Relaxed crystal structures

BiSeI (Pnma), relaxed in HSE06+D3:
{"group": "Pnma", "cell": {"a": 8.514, "b": 4.16, "c": 10.336}, "sites": [["Bi", "4c", 0.1365, 0.25, 0.1282], ["Se", "4c", 0.8306, 0.25, 0.0545], ["I", "4c", 0.5129, 0.25, 0.8297]]}

BiSeI (P3m1), relaxed in HSE06+D3:
{"group": "P3m1", "cell": {"a": 4.153, "c": 6.501}, "sites": [["Bi", "1a", 0, 0, 0], ["Se", "1c", "2/3", "1/3", 0.2296], ["I", "1b", "1/3", "2/3", 0.6724]]}

BiSeI (P3m1), relaxed in r2SCAN:
{"group": "P3m1", "cell": {"a": 4.245, "c": 7.033}, "sites": [["Bi", "1a", 0, 0, 0], ["Se", "1c", "2/3", "1/3", 0.2108], ["I", "1b", "1/3", "2/3", 0.6953]]}

BiGaTe2Se (P3m1), relaxed in HSE06+D3:
{"group": "P3m1", "cell": {"a": 4.158, "c": 9.975}, "sites": [["Bi", "1a", 0, 0, 0], ["Se", "1c", "2/3", "1/3", 0.8458], ["Te", "1b", "1/3", "2/3", 0.1972], ["Ga", "1b", "1/3", "2/3", 0.452], ["Te", "1a", 0, 0, 0.5669]]}

BiSeI (R3m), relaxed in HSE06+D3:
{"group": "R3m", "cell": {"a": 4.142, "c": 19.942}, "sites": [["Bi", "3a", 0, 0, 0], ["Se", "3a", 0, 0, 0.742], ["I", "3a", 0, 0, 0.2264]]}

BiSeI (P63mc), relaxed in HSE06+D3:
{"group": "P6_3mc", "cell": {"a": 4.149, "c": 13.06}, "sites": [["Bi", "2b", "1/3", "2/3", 0], ["Se", "2b", "2/3", "1/3", 0.1147], ["I", "2a", 0, 0, 0.8367]]}
